Relaxed structures from a DFT study of Pd on Mo's site at the 1/2⟨111⟩ screw dislocation in Mo (Im-3m)

They can include metastable forms and reference structures, such as a clean host or a free molecule. Learned potentials proposed many of the starting structures, and made any amorphous part.

The defect in the dipole's cell (Mo692Pd), relaxed in PBEsol with the first 510 atoms held:
693
Lattice="26.8772 -24.396 1.3538 26.8772 24.396 -1.3538 0 0 8.1315" pbc="T T T"
Mo 27.551 21.079 -1.038
Mo 37.763 12.198 -0.619
Mo 14.741 12.197 -0.55
Mo 18.612 9.994 -0.378
Mo 18.611 14.401 -0.379
Mo 33.944 14.419 -0.445
Mo 18.619 5.584 -0.28
Mo 22.465 7.778 -0.258
Mo 30.125 7.75 -0.296
Mo 26.304 9.98 -0.275
Mo 22.466 12.197 -0.3
Mo 30.128 12.197 -0.337
Mo 26.304 14.414 -0.275
Mo 22.464 16.616 -0.258
Mo 30.125 16.645 -0.294
Mo 26.291 5.543 -0.197
Mo 26.291 18.851 -0.195
Mo 30.104 21.093 -0.162
Mo 18.591 1.157 -0.052
Mo 9.552 3.385 -0.087
Mo 22.445 3.35 -0.132
Mo 26.25 1.105 -0.048
Mo 26.25 23.29 -0.046
Mo 9.573 7.785 0.066
Mo 18.54 -3.298 0.217
Mo 14.756 -1.093 0.219
Mo 13.46 5.582 0.335
Mo 13.452 9.99 0.295
Mo 36.489 14.414 0.348
Mo 4.481 -1.073 0.375
Mo 50.574 -1.123 0.409
Mo 14.707 -5.544 0.492
Mo 8.275 1.167 0.533
Mo 17.328 7.789 0.514
Mo 17.321 12.197 0.467
Mo 32.672 12.197 0.495
Mo 32.671 16.646 0.538
Mo 37.745 -9.991 0.606
Mo 4.43 3.369 0.609
Mo 21.183 9.991 0.593
Mo 28.854 9.975 0.601
Mo 25.027 12.197 0.622
Mo 21.183 14.403 0.593
Mo 28.854 14.42 0.602
Mo 10.887 -7.77 0.749
Mo 13.476 1.164 0.683
Mo 17.332 3.379 0.684
Mo 28.844 5.531 0.683
Mo 21.181 5.573 0.682
Mo 25.023 7.767 0.661
Mo 25.022 16.627 0.661
Mo 21.18 18.821 0.681
Mo 28.843 18.864 0.685
Mo 10.882 -3.336 0.824
Mo 24.998 3.333 0.777
Mo 8.274 5.585 0.841
Mo 24.997 21.062 0.779
Mo 24.946 -1.106 0.948
Mo 21.143 1.14 0.86
Mo 7.066 -5.528 0.996
Mo 28.752 -3.35 1.032
Mo 17.288 -1.068 1.019
Mo 24.905 -18.852 1.096
Mo 24.905 -5.544 1.097
Mo 21.092 -3.304 1.065
Mo 12.16 3.405 1.129
Mo 12.16 7.783 1.13
Mo 32.578 -18.811 1.182
Mo 21.071 -16.646 1.194
Mo 28.732 -16.617 1.158
Mo 24.893 -14.415 1.175
Mo 21.069 -12.198 1.237
Mo 28.731 -12.198 1.2
Mo 24.893 -9.98 1.175
Mo 21.071 -7.75 1.196
Mo 28.732 -7.779 1.159
Mo 49.321 -3.351 1.222
Mo 7.031 -1.067 1.238
Mo 32.585 -14.402 1.279
Mo 17.252 -9.977 1.346
Mo 32.585 -9.994 1.279
Mo 17.254 -5.528 1.26
Mo 16.033 9.992 1.327
Mo 35.216 12.198 1.302
Mo 16.033 14.403 1.326
Mo 35.217 16.638 1.335
Mo 36.455 -12.198 1.45
Mo 13.438 -3.337 1.432
Mo 3.176 1.141 1.397
Mo 16.046 5.584 1.418
Mo 31.4 9.973 1.448
Mo 31.4 14.422 1.449
Mo 13.434 -12.198 1.52
Mo 13.433 -7.771 1.506
Mo 19.9 7.787 1.502
Mo 23.747 9.985 1.53
Mo 19.897 12.197 1.456
Mo 27.58 12.197 1.513
Mo 23.747 14.409 1.53
Mo 19.899 16.607 1.502
Mo 31.394 18.871 1.538
Mo 40.328 -9.991 1.648
Mo 10.846 1.166 1.581
Mo 6.988 3.379 1.576
Mo 19.891 3.368 1.649
Mo 23.737 5.558 1.61
Mo 27.576 7.757 1.552
Mo 27.576 16.637 1.553
Mo 23.736 18.836 1.611
Mo 16.045 1.166 1.726
Mo 27.551 3.316 1.671
Mo 27.551 21.079 1.672
Mo 27.5 -23.273 1.845
Mo 9.613 -5.544 1.763
Mo 27.5 -1.123 1.845
Mo 23.697 1.122 1.766
Mo 23.645 -21.079 1.938
Mo 23.645 -3.317 1.94
Mo 19.838 -1.074 1.882
Mo 10.861 5.582 1.923
Mo 27.46 -18.837 2
Mo 27.46 -5.559 2.001
Mo 5.78 -3.297 2.04
Mo 9.564 -1.092 2.039
Mo 23.621 -16.638 2.058
Mo 31.297 -16.608 2.109
Mo 27.449 -14.409 2.081
Mo 23.616 -12.198 2.098
Mo 27.449 -9.986 2.081
Mo 23.62 -7.758 2.059
Mo 31.297 -7.788 2.109
Mo 19.802 -5.525 2.075
Mo 15.989 -3.308 2.129
Mo 37.763 12.198 2.091
Mo 19.796 -14.423 2.162
Mo 31.3 -12.198 2.155
Mo 19.796 -9.974 2.163
Mo 1.927 -1.089 2.201
Mo 14.747 7.785 2.193
Mo 14.741 12.197 2.161
Mo 35.164 -14.403 2.285
Mo 15.981 -12.198 2.309
Mo 35.163 -9.993 2.284
Mo 15.98 -7.759 2.277
Mo 51.823 1.105 2.303
Mo 5.729 1.157 2.31
Mo 14.768 3.384 2.347
Mo 18.612 9.994 2.332
Mo 18.611 14.401 2.332
Mo 33.944 14.419 2.266
Mo 18.619 5.584 2.431
Mo 30.125 7.75 2.415
Mo 26.304 9.98 2.436
Mo 22.466 12.197 2.411
Mo 30.128 12.197 2.373
Mo 26.304 14.414 2.436
Mo 30.125 16.645 2.417
Mo 39.037 -12.198 2.483
Mo 12.16 -9.986 2.483
Mo 12.16 -5.555 2.483
Mo 12.159 -1.109 2.486
Mo 26.291 5.543 2.514
Mo 22.465 7.778 2.452
Mo 22.464 16.616 2.452
Mo 26.291 18.851 2.515
Mo 30.104 21.093 2.549
Mo 9.552 3.385 2.624
Mo 22.445 3.35 2.579
Mo 26.25 1.105 2.663
Mo 18.591 1.157 2.659
Mo 26.25 23.29 2.665
Mo 26.199 -21.062 2.832
Mo 8.331 -3.307 2.838
Mo 26.198 -3.333 2.834
Mo 22.392 -1.089 2.766
Mo 9.573 7.785 2.777
Mo 22.353 -18.865 2.926
Mo 30.016 -18.822 2.929
Mo 26.174 -16.628 2.949
Mo 26.174 -7.768 2.95
Mo 30.016 -5.574 2.929
Mo 22.352 -5.531 2.928
Mo 18.54 -3.298 2.928
Mo 14.756 -1.093 2.93
Mo 22.342 -14.42 3.009
Mo 30.013 -14.404 3.018
Mo 26.17 -12.198 2.989
Mo 22.342 -9.975 3.01
Mo 30.013 -9.992 3.018
Mo 13.46 5.582 3.046
Mo 13.452 9.99 3.005
Mo 33.869 -16.606 3.099
Mo 18.525 -12.198 3.116
Mo 33.875 -12.198 3.144
Mo 18.525 -7.75 3.074
Mo 4.481 -1.073 3.086
Mo 50.574 -1.123 3.12
Mo 36.489 14.414 3.059
Mo 14.707 -5.544 3.203
Mo 8.275 1.167 3.243
Mo 17.328 7.789 3.224
Mo 17.321 12.197 3.178
Mo 32.672 12.197 3.205
Mo 32.671 16.646 3.249
Mo 37.745 -14.406 3.317
Mo 14.708 -9.982 3.263
Mo 37.745 -9.991 3.316
Mo 4.43 3.369 3.32
Mo 21.183 9.991 3.303
Mo 28.854 9.975 3.312
Mo 25.027 12.197 3.332
Mo 21.183 14.403 3.303
Mo 28.854 14.42 3.313
Mo 13.476 1.164 3.394
Mo 17.332 3.379 3.394
Mo 28.844 5.531 3.393
Mo 21.181 5.573 3.393
Mo 25.023 7.767 3.371
Mo 25.022 16.627 3.372
Mo 21.18 18.821 3.392
Mo 28.844 18.864 3.396
Mo 10.887 -7.77 3.459
Mo 10.882 -3.336 3.535
Mo 24.998 3.333 3.488
Mo 24.997 21.062 3.489
Mo 21.143 1.14 3.571
Mo 8.274 5.585 3.552
Mo 28.753 -21.045 3.743
Mo 7.066 -5.528 3.707
Mo 28.752 -3.35 3.743
Mo 17.288 -1.068 3.73
Mo 24.946 -1.106 3.658
Mo 24.905 -18.852 3.806
Mo 24.905 -5.544 3.808
Mo 21.092 -3.304 3.775
Mo 12.16 3.405 3.839
Mo 12.16 7.783 3.84
Mo 32.578 -18.811 3.893
Mo 21.071 -16.646 3.905
Mo 28.732 -16.617 3.869
Mo 24.893 -14.415 3.885
Mo 21.069 -12.198 3.948
Mo 28.731 -12.198 3.911
Mo 24.893 -9.98 3.886
Mo 21.071 -7.75 3.906
Mo 28.732 -7.779 3.869
Mo 49.321 -3.351 3.932
Mo 7.031 -1.067 3.949
Mo 32.585 -14.402 3.989
Mo 32.585 -9.994 3.989
Mo 17.254 -5.528 3.97
Mo 16.033 9.992 4.037
Mo 35.216 12.198 4.013
Mo 16.033 14.403 4.036
Mo 35.217 16.638 4.045
Mo 17.253 -9.977 4.056
Mo 13.438 -3.337 4.143
Mo 3.176 1.141 4.108
Mo 16.046 5.584 4.129
Mo 13.434 -12.198 4.23
Mo 36.455 -12.198 4.161
Mo 13.433 -7.771 4.217
Mo 19.9 7.787 4.213
Mo 23.747 9.985 4.24
Mo 31.4 9.973 4.158
Mo 19.897 12.197 4.166
Mo 27.58 12.197 4.223
Mo 23.747 14.409 4.24
Mo 31.4 14.422 4.159
Mo 19.899 16.607 4.212
Mo 31.394 18.871 4.248
Mo 10.846 1.166 4.292
Mo 6.988 3.379 4.286
Mo 23.737 5.558 4.321
Mo 27.576 7.757 4.262
Mo 27.576 16.637 4.264
Mo 23.736 18.836 4.321
Mo 40.328 -9.991 4.359
Mo 16.045 1.166 4.437
Mo 27.551 3.316 4.381
Mo 19.891 3.368 4.359
Mo 27.551 21.079 4.383
Mo 9.613 -5.544 4.473
Mo 23.697 1.122 4.476
Mo 27.5 -23.273 4.556
Mo 23.645 -21.079 4.649
Mo 19.838 -1.074 4.593
Mo 27.5 -1.123 4.556
Mo 10.861 5.582 4.634
Mo 27.46 -18.837 4.71
Mo 27.46 -5.559 4.711
Mo 23.645 -3.317 4.651
Mo 9.564 -1.092 4.749
Mo 23.621 -16.638 4.768
Mo 31.297 -16.608 4.82
Mo 27.449 -14.409 4.792
Mo 23.616 -12.198 4.809
Mo 27.449 -9.986 4.792
Mo 23.62 -7.758 4.77
Mo 31.297 -7.788 4.819
Mo 19.802 -5.525 4.785
Mo 5.78 -3.298 4.751
Mo 15.989 -3.308 4.839
Mo 37.763 12.198 4.802
Mo 19.796 -14.423 4.873
Mo 31.3 -12.198 4.865
Mo 19.796 -9.974 4.874
Mo 1.927 -1.089 4.911
Mo 14.747 7.785 4.903
Mo 14.741 12.197 4.871
Mo 35.164 -14.403 4.996
Mo 15.981 -12.198 5.019
Mo 35.163 -9.993 4.995
Mo 15.98 -7.759 4.987
Mo 51.823 1.105 5.013
Mo 5.729 1.157 5.021
Mo 18.612 9.994 5.043
Mo 18.611 14.401 5.042
Mo 33.944 14.419 4.976
Mo 14.768 3.384 5.058
Mo 18.619 5.584 5.141
Mo 30.125 7.75 5.125
Mo 26.304 9.98 5.146
Mo 22.466 12.197 5.121
Mo 30.128 12.197 5.084
Mo 26.304 14.414 5.146
Mo 30.125 16.645 5.127
Mo 39.037 -12.198 5.193
Mo 12.16 -9.986 5.193
Mo 12.16 -5.555 5.193
Mo 12.159 -1.109 5.196
Mo 26.291 5.543 5.224
Mo 22.465 7.778 5.163
Mo 22.464 16.616 5.163
Mo 26.291 18.851 5.226
Mo 9.552 3.385 5.334
Mo 22.445 3.35 5.289
Mo 30.104 21.093 5.259
Mo 26.25 1.105 5.373
Mo 18.591 1.157 5.369
Mo 26.25 23.29 5.375
Mo 26.199 -21.062 5.543
Mo 8.331 -3.307 5.549
Mo 26.198 -3.333 5.544
Mo 22.392 -1.089 5.476
Mo 9.573 7.785 5.487
Mo 22.353 -18.865 5.636
Mo 30.016 -18.822 5.64
Mo 30.016 -5.574 5.639
Mo 22.352 -5.531 5.639
Mo 18.54 -3.298 5.638
Mo 14.756 -1.093 5.64
Mo 26.174 -16.628 5.66
Mo 22.342 -14.42 5.719
Mo 30.013 -14.404 5.729
Mo 26.17 -12.198 5.7
Mo 22.342 -9.975 5.72
Mo 30.013 -9.992 5.729
Mo 26.174 -7.768 5.661
Mo 13.452 9.99 5.716
Mo 33.869 -16.606 5.809
Mo 18.525 -12.198 5.827
Mo 18.525 -7.75 5.785
Mo 4.481 -1.073 5.796
Mo 50.574 -1.123 5.83
Mo 13.46 5.582 5.756
Mo 36.489 14.414 5.769
Mo 33.875 -12.198 5.854
Mo 14.707 -5.544 5.913
Mo 17.328 7.789 5.935
Mo 17.321 12.197 5.888
Mo 32.672 12.197 5.916
Mo 37.745 -14.406 6.027
Mo 14.708 -9.982 5.973
Mo 37.745 -9.991 6.027
Mo 8.275 1.167 5.954
Mo 4.43 3.369 6.03
Mo 21.183 9.991 6.014
Mo 28.854 9.975 6.022
Mo 25.027 12.197 6.043
Mo 21.183 14.403 6.014
Mo 28.854 14.42 6.024
Mo 32.671 16.646 5.96
Mo 13.476 1.164 6.105
Mo 17.332 3.379 6.105
Mo 28.844 5.531 6.104
Mo 21.181 5.573 6.103
Mo 25.023 7.767 6.082
Mo 25.022 16.627 6.083
Mo 21.18 18.821 6.103
Mo 28.844 18.864 6.107
Mo 10.887 -7.77 6.17
Mo 10.882 -3.336 6.245
Mo 24.998 3.333 6.198
Mo 24.997 21.062 6.2
Mo 21.143 1.14 6.281
Mo 8.274 5.585 6.262
Mo 7.066 -5.528 6.417
Mo 17.288 -1.068 6.44
Mo 24.946 -1.106 6.369
Mo 28.753 -21.045 6.454
Mo 24.905 -18.852 6.517
Mo 24.905 -5.544 6.518
Mo 28.752 -3.35 6.453
Mo 21.092 -3.304 6.486
Mo 32.578 -18.811 6.603
Mo 21.071 -16.646 6.615
Mo 28.732 -16.617 6.579
Mo 24.893 -14.415 6.596
Mo 28.731 -12.198 6.621
Mo 24.893 -9.98 6.596
Mo 21.071 -7.75 6.617
Mo 28.732 -7.779 6.58
Mo 49.321 -3.351 6.643
Mo 12.16 3.405 6.55
Mo 12.16 7.783 6.551
Mo 32.585 -14.402 6.7
Mo 21.069 -12.198 6.658
Mo 32.585 -9.994 6.7
Mo 17.254 -5.528 6.681
Mo 7.031 -1.067 6.659
Mo 16.033 9.992 6.748
Mo 35.216 12.198 6.724
Mo 16.033 14.403 6.747
Mo 17.253 -9.977 6.767
Mo 3.176 1.141 6.819
Mo 16.046 5.584 6.839
Mo 35.217 16.638 6.756
Mo 13.434 -12.198 6.941
Mo 36.455 -12.198 6.871
Mo 13.433 -7.771 6.927
Mo 13.438 -3.337 6.854
Mo 19.9 7.787 6.924
Mo 31.4 9.973 6.869
Mo 19.897 12.197 6.877
Mo 27.58 12.197 6.934
Mo 31.4 14.422 6.87
Mo 19.899 16.607 6.923
Mo 10.846 1.166 7.003
Mo 6.988 3.379 6.997
Mo 23.737 5.558 7.032
Mo 27.576 7.757 6.973
Mo 23.747 9.985 6.951
Mo 23.747 14.409 6.951
Mo 27.576 16.637 6.974
Mo 23.736 18.836 7.032
Mo 31.394 18.871 6.959
Mo 40.328 -9.991 7.069
Mo 16.045 1.166 7.148
Mo 27.551 3.316 7.092
Mo 19.891 3.368 7.07
Mo 9.613 -5.544 7.184
Mo 23.697 1.122 7.187
Mo 27.5 -23.273 7.266
Mo 19.838 -1.074 7.304
Mo 27.5 -1.123 7.266
Mo 10.861 5.582 7.345
Mo 23.645 -21.079 7.359
Mo 27.46 -18.837 7.421
Mo 27.46 -5.559 7.421
Mo 23.645 -3.317 7.361
Mo 23.621 -16.638 7.479
Mo 31.297 -16.608 7.53
Mo 27.449 -14.409 7.502
Mo 23.616 -12.198 7.519
Mo 27.449 -9.986 7.502
Mo 23.62 -7.758 7.48
Mo 31.297 -7.788 7.529
Mo 19.802 -5.525 7.496
Mo 5.78 -3.297 7.462
Mo 15.989 -3.308 7.55
Mo 9.564 -1.092 7.46
Mo 19.796 -14.423 7.583
Mo 31.3 -12.198 7.575
Mo 19.796 -9.974 7.584
Mo 1.927 -1.089 7.622
Mo 14.747 7.785 7.614
Mo 35.164 -14.403 7.705
Mo 15.981 -12.198 7.729
Mo 35.163 -9.993 7.705
Mo 15.98 -7.759 7.698
Mo 51.823 1.105 7.724
Mo 5.729 1.157 7.732
Mo 14.768 3.384 7.769
Mo 39.037 -12.198 7.903
Mo 12.16 -9.986 7.904
Mo 12.16 -5.555 7.904
Mo 12.159 -1.109 7.907
Mo 22.392 -1.089 8.187
Mo 26.199 -21.062 8.253
Mo 22.353 -18.865 8.346
Mo 30.016 -5.574 8.349
Mo 22.352 -5.531 8.349
Mo 8.33 -3.307 8.26
Mo 26.198 -3.333 8.254
Mo 30.016 -18.822 8.35
Mo 26.174 -16.628 8.37
Mo 22.342 -14.42 8.429
Mo 30.013 -14.404 8.439
Mo 26.17 -12.198 8.41
Mo 22.342 -9.975 8.43
Mo 30.013 -9.992 8.439
Mo 26.174 -7.768 8.371
Mo 33.869 -16.606 8.519
Mo 18.525 -12.198 8.537
Mo 18.525 -7.75 8.495
Mo 33.875 -12.198 8.564
Mo 37.745 -14.406 8.737
Mo 14.708 -9.982 8.684
Mo 28.753 -21.045 9.164
Mo 33.946 9.974 -0.442
Mo 30.101 3.304 -0.157
Mo 44.132 5.524 -0.112
Mo 40.377 3.309 0.002
Mo 40.309 7.758 0.148
Mo 33.866 -3.377 0.229
Mo 37.734 -1.093 0.234
Mo 46.766 -3.37 0.285
Mo 42.929 -1.164 0.34
Mo 36.496 5.523 0.429
Mo 36.492 9.978 0.353
Mo 46.723 1.071 0.512
Mo 32.674 7.748 0.544
Mo 37.739 -5.57 0.569
Mo 32.65 3.296 0.702
Mo 42.891 3.3 0.728
Mo 46.681 5.524 0.71
Mo 41.62 -7.781 0.832
Mo 36.393 1.083 0.771
Mo 28.801 1.088 0.851
Mo 42.854 7.754 0.912
Mo 41.635 -3.359 0.981
Mo 32.602 -1.16 0.968
Mo 45.493 -5.586 1.068
Pd 39.033 1.183 1.14
Mo 39.036 5.532 1.13
Mo 39.037 9.98 1.129
Mo 32.58 -5.584 1.184
Mo 17.251 -14.422 1.342
Mo 36.439 -3.357 1.269
Mo 45.471 -1.161 1.284
Mo 35.219 7.755 1.345
Mo 36.453 -7.781 1.421
Mo 49.273 1.087 1.404
Mo 41.677 1.08 1.474
Mo 35.182 3.302 1.526
Mo 31.393 5.525 1.545
Mo 45.424 3.295 1.551
Mo 40.334 -5.571 1.682
Mo 31.351 1.072 1.741
Mo 41.576 5.521 1.827
Mo 44.202 -7.788 1.863
Mo 35.145 -1.162 1.912
Mo 41.582 9.978 1.905
Mo 31.307 -3.369 1.968
Mo 44.207 -3.377 2.023
Mo 40.34 -1.095 2.016
Mo 37.765 7.759 2.11
Mo 35.156 -5.58 2.199
Mo 48.025 -1.144 2.207
Mo 44.177 1.063 2.342
Mo 37.694 3.313 2.257
Mo 33.946 9.975 2.269
Mo 47.973 3.303 2.411
Mo 33.942 5.524 2.369
Mo 39.037 -7.778 2.481
Mo 39.048 -3.381 2.484
Mo 33.882 1.064 2.628
Mo 30.101 3.304 2.554
Mo 44.127 5.523 2.597
Mo 40.285 3.282 2.726
Mo 42.917 -5.58 2.761
Mo 30.052 -1.143 2.758
Mo 33.868 -3.378 2.936
Mo 40.307 7.758 2.857
Mo 46.767 -3.371 2.995
Mo 37.726 -1.157 2.958
Mo 42.912 -1.162 3.042
Mo 18.523 -16.649 3.066
Mo 33.871 -7.789 3.1
Mo 36.481 5.55 3.143
Mo 36.49 9.979 3.063
Mo 46.723 1.071 3.221
Mo 37.74 -5.569 3.275
Mo 32.673 7.749 3.255
Mo 32.646 3.296 3.417
Mo 42.865 3.297 3.44
Mo 46.68 5.524 3.42
Mo 41.622 -7.783 3.542
Mo 36.383 1.074 3.477
Mo 28.801 1.088 3.561
Mo 42.852 7.751 3.621
Mo 41.64 -3.374 3.681
Mo 32.601 -1.158 3.681
Mo 45.492 -5.585 3.778
Mo 39.03 5.534 3.836
Mo 39.036 9.982 3.839
Mo 32.582 -5.584 3.895
Mo 38.957 1.11 3.89
Mo 36.43 -3.378 3.982
Mo 45.474 -1.161 3.992
Mo 17.25 -14.422 4.052
Mo 36.452 -7.782 4.131
Mo 49.271 1.087 4.114
Mo 35.22 7.754 4.057
Mo 41.609 1.082 4.204
Mo 35.19 3.302 4.239
Mo 45.419 3.294 4.258
Mo 31.393 5.525 4.256
Mo 40.335 -5.578 4.397
Mo 31.349 1.072 4.455
Mo 41.575 5.522 4.529
Mo 44.202 -7.789 4.574
Mo 35.142 -1.174 4.632
Mo 41.582 9.978 4.615
Mo 31.308 -3.37 4.678
Mo 44.205 -3.377 4.732
Mo 40.361 -1.159 4.721
Mo 37.765 7.763 4.824
Mo 35.156 -5.582 4.91
Mo 48.024 -1.144 4.917
Mo 37.744 3.327 4.938
Mo 44.174 1.059 5.04
Mo 33.947 9.974 4.98
Mo 47.972 3.304 5.121
Mo 33.943 5.527 5.082
Mo 39.037 -7.779 5.192
Mo 39.037 -3.393 5.191
Mo 33.902 1.061 5.343
Mo 30.101 3.305 5.265
Mo 44.13 5.527 5.305
Mo 42.917 -5.583 5.473
Mo 30.051 -1.143 5.468
Mo 40.331 3.326 5.454
Mo 40.309 7.762 5.566
Mo 33.869 -3.378 5.651
Mo 46.766 -3.371 5.706
Mo 37.714 -1.162 5.658
Mo 42.933 -1.176 5.749
Mo 18.523 -16.648 5.776
Mo 33.871 -7.788 5.81
Mo 36.492 9.978 5.774
Mo 46.725 1.071 5.929
Mo 36.498 5.522 5.86
Mo 37.738 -5.577 5.987
Mo 32.673 7.749 5.965
Mo 32.654 3.294 6.127
Mo 42.883 3.301 6.146
Mo 46.681 5.525 6.13
Mo 36.466 1.083 6.177
Mo 41.622 -7.783 6.253
Mo 28.803 1.087 6.272
Mo 42.854 7.753 6.332
Mo 41.644 -3.378 6.399
Mo 32.6 -1.16 6.392
Mo 45.492 -5.585 6.489
Mo 39.11 1.106 6.519
Mo 32.581 -5.584 6.605
Mo 39.043 5.534 6.555
Mo 39.038 9.982 6.551
Mo 36.434 -3.373 6.701
Mo 45.473 -1.159 6.703
Mo 17.25 -14.422 6.762
Mo 36.452 -7.782 6.842
Mo 49.273 1.088 6.825
Mo 35.222 7.752 6.767
Mo 41.692 1.07 6.901
Mo 35.209 3.299 6.945
Mo 45.427 3.295 6.968
Mo 31.394 5.524 6.966
Mo 40.334 -5.57 7.108
Mo 31.351 1.072 7.163
Mo 41.592 5.548 7.246
Mo 44.202 -7.789 7.284
Mo 35.162 -1.162 7.339
Mo 41.584 9.979 7.326
Mo 31.307 -3.37 7.389
Mo 44.205 -3.379 7.448
Mo 40.351 -1.161 7.421
Mo 37.767 7.758 7.533
Mo 35.156 -5.578 7.622
Mo 48.023 -1.144 7.627
Mo 37.786 3.283 7.666
Mo 44.193 1.063 7.755
Mo 47.973 3.303 7.832
Mo 33.945 5.524 7.79
Mo 39.037 -7.778 7.902
Mo 39.026 -3.381 7.899
Mo 33.896 1.064 8.041
Mo 42.917 -5.581 8.184
Mo 30.049 -1.143 8.178
Mo 18.523 -16.648 8.486
Mo 33.872 -7.788 8.521
